Relaxed surfaces of ScOs2 (Fd-3m)

Miller indices refer to the conventional cell with roughly a = 7.3 Å. A slab's termination, or an adsorbate's site, needn't be the most stable one. Unless it was free, the lattice is the bulk crystal's, which may come from another functional.

A (311) slab (40 Os and 20 Sc atoms), relaxed in r2SCAN+rVV10:
60
Lattice="5.1857 0 0 0 17.199 0 0 0 25.9559" pbc="T T F"
Os 3.889 3.472 7.656
Sc 3.889 16.237 8.293
Sc 1.296 7.417 8.376
Os 0.042 1.642 8.589
Os 2.551 1.642 8.589
Os 3.889 5.676 8.627
Os 1.296 14.294 8.638
Os 0.1 10.181 8.719
Os 2.493 10.181 8.719
Sc 1.296 4.214 8.937
Sc 3.889 12.885 8.92
Os 3.889 8.177 9.387
Os 1.296 16.687 9.384
Sc 3.889 3.496 10.559
Sc 1.296 12.146 10.598
Os 2.624 14.848 10.703
Os 5.155 14.848 10.703
Os 1.296 1.852 10.817
Os 2.602 6.28 10.754
Os 5.177 6.28 10.754
Os 3.889 10.584 10.764
Sc 3.889 0.366 11.011
Sc 1.296 9.011 11.057
Os 1.296 4.318 11.897
Os 3.889 12.919 11.932
Sc 3.889 8.193 12.637
Sc 1.296 16.753 12.599
Os 2.6 2.336 12.956
Os 5.179 2.336 12.956
Os 1.296 6.645 12.978
Os 2.6 10.954 13
Os 5.179 10.954 13
Os 3.889 15.245 12.978
Sc 3.889 5.097 13.319
Sc 1.296 13.736 13.356
Os 3.889 0.371 14.024
Os 1.296 8.972 14.059
Sc 1.296 4.279 14.899
Sc 3.889 12.924 14.945
Os 1.296 11.438 15.139
Os 3.889 2.706 15.192
Os 2.602 7.01 15.202
Os 5.177 7.01 15.202
Os 2.624 15.641 15.253
Os 5.155 15.641 15.253
Sc 1.296 1.144 15.357
Sc 3.889 9.794 15.397
Os 3.889 5.113 16.569
Os 1.296 13.802 16.572
Sc 3.889 0.405 17.036
Sc 1.296 9.076 17.019
Os 0.1 3.109 17.236
Os 2.493 3.109 17.236
Os 3.889 7.614 17.328
Os 1.296 16.195 17.318
Os 0.042 11.648 17.366
Os 2.551 11.648 17.366
Sc 1.296 5.873 17.579
Sc 3.889 14.252 17.663
Os 3.889 9.818 18.3

A (331) slab (56 Os and 28 Sc atoms), relaxed in r2SCAN+rVV10:
84
Lattice="10.3714 0 0 2.5928 11.3019 0 0 0 26.6772" pbc="T T F"
Os 3.884 2.921 7.545
Sc 3.895 7.179 7.884
Sc 9.047 7.345 7.881
Os 2.436 4.679 8.328
Os 5.349 4.671 8.312
Os 7.809 4.772 8.396
Os 10.347 4.778 8.4
Os 9.033 10.441 8.384
Os 3.94 10.505 8.385
Sc 1.307 2.113 8.981
Sc 6.475 2.097 8.979
Os 6.479 6.77 9.185
Os 11.652 6.785 9.178
Sc 3.875 0.255 9.28
Sc 9.093 0.256 9.366
Os 2.58 8.91 9.775
Os 5.199 8.896 9.799
Os 7.721 8.932 9.833
Os 10.431 8.942 9.801
Os 9.076 3.196 9.858
Os 3.898 3.159 9.972
Sc 3.885 6.155 10.68
Sc 9.074 6.215 10.676
Os 3.877 11.047 10.762
Os 9.09 11.029 10.763
Sc 1.306 4.396 11.125
Sc 6.471 4.4 11.116
Os 11.672 7.431 11.641
Os 2.606 1.768 11.703
Os 5.173 1.752 11.693
Os 7.786 1.769 11.664
Os 10.368 1.781 11.68
Os 6.47 7.437 11.661
Sc 6.472 10.416 12.215
Sc 11.676 10.411 12.235
Os 9.058 3.816 12.503
Os 3.905 3.828 12.575
Sc 3.891 8.656 12.57
Sc 9.07 8.672 12.593
Os 1.296 0.297 13.339
Os 6.482 0.297 13.339
Os 2.593 5.948 13.339
Os 7.779 5.948 13.339
Os 10.373 5.932 13.34
Os 5.184 5.964 13.337
Sc 1.294 3.241 14.107
Sc 6.487 3.225 14.084
Os 11.652 8.069 14.102
Os 6.499 8.081 14.174
Sc 3.881 1.486 14.442
Sc 9.085 1.481 14.462
Os 3.885 4.466 15.037
Os 9.087 4.46 15.016
Os 2.58 10.129 14.974
Os 5.189 10.116 14.997
Os 7.771 10.128 15.013
Os 10.384 10.144 14.984
Sc 3.88 7.501 15.552
Sc 9.086 7.497 15.561
Os 1.309 0.849 15.915
Os 6.467 0.868 15.914
Sc 6.483 5.682 16.002
Sc 11.672 5.742 15.997
Os 11.659 8.738 16.705
Os 7.836 2.964 16.845
Os 6.481 8.701 16.819
Os 2.606 2.987 16.902
Os 5.126 2.955 16.876
Os 10.358 3.001 16.878
Sc 3.872 0.339 17.311
Sc 9.089 0.34 17.397
Os 3.905 5.112 17.499
Os 9.078 5.127 17.492
Sc 3.878 9.784 17.696
Sc 9.082 9.799 17.699
Os 1.246 1.391 18.293
Os 6.524 1.456 18.293
Os 5.21 7.119 18.277
Os 7.748 7.125 18.282
Os 2.749 7.218 18.349
Os 10.208 7.226 18.365
Sc 6.51 4.552 18.796
Sc 1.291 4.718 18.793
Os 11.673 8.975 19.132

A (111) slab (16 Os and 8 Sc atoms), relaxed in r2SCAN+rVV10 with the first 12 atoms held:
24
Lattice="5.1857 0 0 -2.5928 4.4909 0 0 0 31.3071" pbc="T T F"
Os 3.889 0.748 11.684
Sc 1.296 2.245 12.213
Os 0 0 13.801
Os 2.593 0 13.801
Os -1.296 2.245 13.801
Sc 1.296 2.245 15.389
Os -1.296 3.742 15.918
Sc 3.889 0.748 16.447
Os 1.296 0.748 18.035
Os 0 2.994 18.035
Os 2.593 2.994 18.035
Sc 3.889 0.748 19.623
Os 1.296 2.245 7.596
Sc -1.296 3.742 8.039
Os -0.045 1.471 9.484
Os 2.638 1.471 9.484
Os 1.296 3.794 9.484
Sc -1.296 3.742 11.134
Os 1.296 2.245 20.189
Sc -1.296 3.742 20.619
Os -0.019 1.486 22.312
Os 2.612 1.486 22.312
Os 1.296 3.764 22.312
Sc -1.296 3.742 23.6

A (100) slab (32 Os and 16 Sc atoms), relaxed in r2SCAN+rVV10:
48
Lattice="5.1857 0 0 0 10.3714 0 0 0 29.5673" pbc="T T F"
Os 1.389 6.482 7.663
Os 3.796 6.482 7.663
Sc 2.593 3.874 8.462
Sc 2.593 9.09 8.462
Os 0 5.008 9.118
Os 0 7.957 9.118
Os 0 0.102 9.302
Os 0 2.491 9.302
Sc 2.593 6.482 10.213
Sc 2.593 1.296 10.346
Os 1.279 3.89 11.106
Os 3.906 3.89 11.106
Os 1.279 9.074 11.106
Os 3.906 9.074 11.106
Sc 0 6.482 12.015
Sc 0 1.296 12.086
Os 2.593 5.184 12.949
Os 2.593 7.781 12.949
Os 2.593 2.631 12.966
Os 2.593 10.333 12.966
Sc 0 3.894 13.873
Sc 0 9.07 13.873
Os 1.31 1.296 14.785
Os 3.876 1.296 14.785
Os 1.283 6.482 14.782
Os 3.903 6.482 14.782
Sc 2.593 3.884 15.694
Sc 2.593 9.08 15.694
Os 0 2.595 16.619
Os 0 5.147 16.601
Os 0 7.817 16.601
Os 0 10.369 16.619
Sc 2.593 6.482 17.481
Sc 2.593 1.296 17.552
Os 1.314 3.888 18.462
Os 3.872 3.888 18.462
Os 1.314 9.076 18.462
Os 3.872 9.076 18.462
Sc 0 6.482 19.222
Sc 0 1.296 19.354
Os 2.593 5.287 20.265
Os 2.593 7.677 20.265
Os 2.593 2.771 20.45
Os 2.593 10.193 20.45
Sc 0 3.905 21.105
Sc 0 9.059 21.105
Os 1.203 1.296 21.904
Os 3.982 1.296 21.904

A (111) slab (32 Os and 16 Sc atoms), relaxed in r2SCAN+rVV10:
48
Lattice="5.1857 0 0 0 8.9819 0 0 0 31.8364" pbc="T T F"
Os 3.889 2.275 7.618
Sc 1.296 3.72 8.078
Sc 3.889 8.164 8.236
Os 3.889 3.874 9.415
Os 0.047 1.451 9.477
Os 2.546 1.451 9.477
Os 0.059 5.996 9.53
Os 2.534 5.996 9.53
Os 1.296 8.216 9.61
Sc 1.296 3.747 11.178
Sc 3.889 8.245 11.232
Os 1.296 0.774 11.711
Os 3.889 5.249 11.653
Sc 3.889 2.261 12.142
Sc 1.296 6.742 12.246
Os 0.002 0.016 13.822
Os 2.591 0.016 13.822
Os 1.296 2.255 13.818
Os 2.601 4.496 13.8
Os 5.178 4.496 13.8
Os 3.889 6.727 13.804
Sc 3.889 2.246 15.372
Sc 1.296 6.739 15.395
Os 1.296 3.76 15.92
Os 3.889 8.216 15.916
Sc 3.889 5.237 16.441
Sc 1.296 0.748 16.464
Os 3.889 0.739 18.019
Os 2.595 2.978 18.014
Os 5.183 2.978 18.014
Os 1.296 5.249 18.032
Os 0.008 7.48 18.036
Os 2.585 7.48 18.036
Sc 3.889 5.234 19.59
Sc 1.296 0.733 19.695
Os 3.889 2.22 20.125
Os 1.296 6.727 20.183
Sc 1.296 3.731 20.604
Sc 3.889 8.229 20.659
Os 3.889 3.76 22.226
Os 2.652 5.98 22.307
Os 5.127 5.98 22.307
Os 2.64 1.543 22.359
Os 5.139 1.543 22.359
Os 1.296 8.102 22.422
Sc 1.296 3.812 23.6
Sc 3.889 8.256 23.758
Os 1.296 0.719 24.218

A (211) slab (28 Os and 14 Sc atoms), relaxed in r2SCAN+rVV10 with the first 14 atoms held:
42
Lattice="5.1857 0 0 0 12.7023 0 0 0 25.3788" pbc="T T F"
Os 0 10.585 11.192
Os 2.593 10.585 11.192
Sc 3.889 0.529 11.941
Os 1.296 2.117 11.941
Sc 3.889 3.705 11.941
Os 3.889 8.468 11.941
Os 0 6.351 12.689
Os 2.593 6.351 12.689
Os 1.296 4.234 13.438
Sc 1.296 8.997 13.438
Os 3.889 10.585 13.438
Sc 1.296 12.173 13.438
Os 0 2.117 14.186
Os 2.593 2.117 14.186
Os 3.889 2.11 7.599
Sc 1.296 3.673 7.585
Os 0.103 6.316 8.341
Os 2.489 6.316 8.341
Os 3.889 4.273 8.741
Sc 3.889 8.84 9.006
Os 1.296 10.184 9.07
Sc 3.889 12.138 9.052
Os 0.047 2.024 9.612
Os 2.546 2.024 9.612
Os 1.296 12.651 10.411
Sc 1.296 4.736 10.486
Os 3.889 6.305 10.463
Sc 1.296 7.897 10.499
Sc 3.889 4.805 14.883
Os 1.296 6.433 14.912
Sc 3.889 7.922 14.887
Os 3.889 12.698 15.1
Os 0.016 10.559 15.719
Os 2.576 10.559 15.719
Sc 1.296 0.488 16.345
Sc 1.296 3.814 16.333
Os 3.889 2.178 16.429
Os 1.296 8.543 16.481
Os 0.028 6.418 17.172
Os 2.564 6.418 17.172
Os 3.889 4.341 17.482
Sc 3.889 8.911 17.705

A (311) slab (20 Os and 10 Sc atoms), relaxed in r2SCAN+rVV10 with the first 11 atoms held:
30
Lattice="5.1857 0 0 -2.5928 8.5995 0 0 0 25.1267" pbc="T T F"
Os 1.296 1.954 10.767
Os 0 6.254 10.767
Os 2.593 6.254 10.767
Sc 3.889 0.391 11.043
Os 1.296 4.3 11.872
Sc -1.296 8.209 12.702
Os 0 2.345 12.978
Os 2.593 2.345 12.978
Os 1.296 6.645 12.978
Sc -1.296 5.082 13.254
Os 3.889 0.391 14.084
Os 3.889 3.519 7.691
Sc 1.296 7.619 8.331
Os 0.051 1.657 8.557
Os 2.542 1.657 8.557
Os -1.296 5.752 8.595
Sc 1.296 4.302 8.884
Os -1.296 8.126 9.435
Sc 3.889 3.505 10.512
Sc 1.296 4.32 14.882
Os 3.889 2.784 15.187
Os 0.008 7.049 15.234
Os 2.585 7.049 15.234
Sc 1.296 1.199 15.416
Os -1.296 5.183 16.514
Sc 3.889 0.53 17.045
Os 0.095 3.186 17.257
Os 2.497 3.186 17.257
Os -1.296 7.725 17.281
Sc 1.296 5.887 17.566

A (511) slab (64 Os and 32 Sc atoms), relaxed in r2SCAN+rVV10:
96
Lattice="5.1857 0 0 0 26.9456 0 0 0 26.1909" pbc="T T F"
Os 1.296 1.388 7.822
Sc 3.889 0.159 8.082
Sc 1.296 13.761 8.206
Os 2.69 11.114 8.297
Os 5.089 11.114 8.297
Os 3.889 17.651 8.303
Os 0.104 24.457 8.299
Os 2.489 24.457 8.299
Sc 3.889 8.36 8.388
Sc 1.296 21.678 8.375
Os 1.296 4.381 8.575
Os 1.296 6.77 8.835
Os 3.889 19.993 8.889
Os 3.889 22.584 9.207
Sc 3.889 5.226 9.444
Os 1.296 9.224 9.359
Sc 1.296 18.603 9.41
Os 2.651 2.479 9.513
Os 5.127 2.479 9.513
Os 0.019 15.961 9.476
Os 2.574 15.961 9.476
Sc 1.296 26.681 9.85
Sc 3.889 13.266 9.911
Os 1.296 11.706 10.325
Os 3.889 25.16 10.266
Sc 1.296 23.687 10.806
Os 2.606 7.55 10.94
Os 5.173 7.55 10.94
Sc 3.889 10.252 10.866
Os 2.607 20.958 10.895
Os 5.172 20.958 10.895
Os 3.889 0.72 11.01
Os 1.296 14.219 11.062
Sc 3.889 18.192 11.146
Sc 1.296 4.793 11.187
Os 1.296 16.66 11.645
Os 3.889 3.308 11.689
Sc 1.296 1.761 12.191
Sc 3.889 15.229 12.218
Os 1.296 19.22 12.337
Os 3.889 5.812 12.391
Os 0.007 12.468 12.447
Os 2.586 12.468 12.447
Os 2.605 25.943 12.412
Os 5.174 25.943 12.412
Sc 3.889 23.167 12.506
Sc 1.296 9.697 12.58
Os 1.296 21.684 13.032
Os 3.889 8.256 13.159
Sc 3.889 20.242 13.611
Sc 1.296 6.772 13.685
Os 2.6 17.471 13.744
Os 5.178 17.471 13.744
Os 0.012 3.996 13.779
Os 2.581 3.996 13.779
Os 1.296 24.127 13.8
Os 3.889 10.72 13.854
Sc 3.889 1.233 14
Sc 1.296 14.711 13.973
Os 3.889 13.28 14.546
Os 1.296 26.632 14.501
Sc 1.296 11.747 15.045
Sc 3.889 25.147 15.004
Os 3.889 15.721 15.129
Os 1.296 2.274 15.181
Os 0.014 8.981 15.296
Os 2.579 8.981 15.296
Sc 1.296 19.688 15.325
Os 0.013 22.39 15.251
Os 2.58 22.39 15.251
Sc 3.889 6.252 15.385
Os 1.296 4.78 15.924
Os 3.889 18.234 15.866
Sc 3.889 3.258 16.341
Sc 1.296 16.674 16.28
Os 0.058 0.515 16.678
Os 2.534 0.515 16.678
Os 2.612 13.979 16.715
Os 5.167 13.979 16.715
Sc 1.296 24.713 16.746
Sc 3.889 11.337 16.781
Os 3.889 20.715 16.831
Os 1.296 7.355 16.984
Os 1.296 9.946 17.302
Os 3.889 23.169 17.356
Os 3.889 25.558 17.616
Sc 3.889 8.262 17.816
Sc 1.296 21.579 17.803
Os 2.697 5.483 17.892
Os 5.082 5.483 17.892
Os 1.296 12.289 17.888
Os 0.097 18.826 17.894
Os 2.496 18.826 17.894
Sc 3.889 16.179 17.985
Sc 1.296 2.835 18.109
Os 3.889 1.606 18.369
